Relaxed structures: I4/mmm WSi2(110) on R3m InSe(0001)

3 cells of WSi2(110) on 4 of InSe(0001), with [3-3-1] along [1-210]; the film is strained by +3.2% and +2.5% in the plane and −0.7% along its normal. The learned potential PET-MAD placed the film on the substrate, for up to three pairs of terminations. DFT then relaxed up to 6 Å on each side of the interface, with the rest of the substrate held and the rest of the film rigid, and the same atoms of each slab alone.

The interface (24 In, 24 Se, 36 Si and 18 W atoms), relaxed in r2SCAN+rVV10:
102
Lattice="8.044 0 0 -4.022 6.9663 0 0 0 50.4" pbc="T T F"
Se 0.005 0.006 7.206
Se 4.027 0.006 7.206
Se -2.006 3.489 7.206
Se 2.016 3.489 7.206
In 0.005 2.328 8.479
In 4.027 2.328 8.479
In -2.006 5.812 8.479
In 2.016 5.812 8.479
In 0 2.322 11.274
In 4.022 2.322 11.274
In -2.011 5.805 11.274
In 2.011 5.805 11.274
Se 0 0 12.545
Se 4.022 0 12.545
Se -2.011 3.483 12.545
Se 2.011 3.483 12.545
Se 0 2.322 15.649
Se 4.022 2.322 15.649
Se -2.011 5.805 15.649
Se 2.011 5.805 15.649
In 2.011 1.161 16.919
In 6.033 1.161 16.919
In 0 4.644 16.919
In 4.022 4.644 16.919
In 2.011 1.161 19.707
In 6.033 1.161 19.707
In 0 4.644 19.707
In 4.022 4.644 19.707
Se 0 2.322 20.977
Se 4.022 2.322 20.977
Se -2.011 5.805 20.977
Se 2.011 5.805 20.977
Se 2.011 1.161 24.081
Se 6.033 1.161 24.081
Se 0 4.644 24.081
Se 4.022 4.644 24.081
In 8.031 0.007 25.331
In -2.014 3.491 25.344
In 2.02 3.491 25.364
In -0.006 6.955 25.352
In 7.79 0.211 28.12
In 2.452 3.381 28.148
In -0.017 6.571 28.141
In -1.998 3.507 28.156
Se 2.01 0.994 29.253
Se 5.631 1.218 29.485
Se 0.284 4.18 29.475
Se 4.274 4.991 29.481
Si 2.108 1.238 31.816
Si -0.575 1.072 32.047
Si 3.351 3.385 32.002
W 4.804 1.146 32.071
Si -1.943 3.513 32.081
W 0.68 3.523 32.073
W 4.704 5.729 32.07
Si -0.716 5.79 32.052
Si 2.084 5.826 32.065
Si 4.071 0.004 34.24
Si 0.063 2.321 34.242
Si 5.411 2.286 34.241
Si 1.37 4.622 34.24
Si 4.066 4.63 34.236
Si -2.638 6.954 34.235
W 2.727 2.304 34.262
W -1.306 4.646 34.291
W 2.745 6.95 34.284
Si -0.627 1.14 36.51
W 4.739 1.147 36.505
Si 2.061 1.155 36.507
Si -1.963 3.481 36.507
W 0.716 3.47 36.503
Si 3.389 3.454 36.49
W -3.307 5.792 36.505
Si -0.63 5.787 36.512
Si 2.066 5.801 36.506
Si 4.078 0.003 38.748
Si 0.056 2.325 38.748
W 2.726 2.307 38.746
Si 5.4 2.291 38.746
W -1.296 4.629 38.746
Si 1.378 4.613 38.746
Si 4.078 4.648 38.748
Si -2.644 6.935 38.746
W 2.726 6.952 38.746
W 4.738 1.149 40.938
W 0.716 3.471 40.938
W -3.306 5.793 40.938
Si -0.63 1.139 41
Si 2.064 1.16 41.001
Si -1.958 3.482 41.001
Si 3.392 3.461 41
Si -0.63 5.783 41
Si 2.064 5.804 41.001
W 2.732 2.311 43.1
W -1.29 4.633 43.1
W 2.732 6.955 43.1
Si 4.087 0.015 43.239
Si 0.065 2.337 43.239
Si 5.395 2.283 43.232
Si 1.373 4.605 43.232
Si 4.087 4.66 43.239
Si -2.649 6.927 43.232

The strained slab of I4/mmm WSi2(110) alone (36 Si and 18 W atoms), relaxed in r2SCAN+rVV10:
54
Lattice="8.044 0 0 -4.022 6.9663 0 0 0 25.6" pbc="T T F"
Si 7.367 1.07 7.161
Si 2.088 1.216 7.16
Si 3.344 3.392 7.16
Si -1.934 3.538 7.161
Si -0.677 5.714 7.16
Si 2.088 5.86 7.16
W 4.727 1.142 7.293
W 0.705 3.464 7.293
W -3.317 5.787 7.293
Si 0.044 2.32 9.408
Si 5.388 2.287 9.408
Si 1.366 4.609 9.408
Si 4.066 4.642 9.408
Si -2.656 6.931 9.408
Si 0.044 6.964 9.408
W 2.716 2.304 9.455
W -1.306 4.626 9.455
W 2.716 6.948 9.455
Si -0.639 1.136 11.677
Si 2.05 1.149 11.677
W 4.727 1.143 11.678
Si -1.972 3.471 11.677
W 0.705 3.465 11.678
Si 3.383 3.458 11.677
W -3.317 5.787 11.678
Si -0.639 5.78 11.677
Si 2.05 5.793 11.677
Si 0.046 2.321 13.917
W 2.715 2.303 13.916
Si 5.39 2.286 13.916
W -1.307 4.625 13.916
Si 1.368 4.608 13.916
Si 4.068 4.643 13.917
Si -2.654 6.931 13.916
W 2.715 6.947 13.916
Si 0.046 6.965 13.917
W 4.728 1.144 16.108
W 0.706 3.466 16.108
W -3.316 5.788 16.108
Si -0.641 1.134 16.169
Si 2.054 1.155 16.171
Si -1.969 3.477 16.171
Si 3.381 3.456 16.169
Si -0.641 5.778 16.169
Si 2.054 5.799 16.171
W 2.722 2.306 18.27
W -1.3 4.628 18.27
W 2.722 6.95 18.27
Si 4.077 0.011 18.409
Si 0.055 2.333 18.409
Si 5.384 2.278 18.402
Si 1.362 4.6 18.402
Si 4.077 4.655 18.409
Si -2.66 6.923 18.402
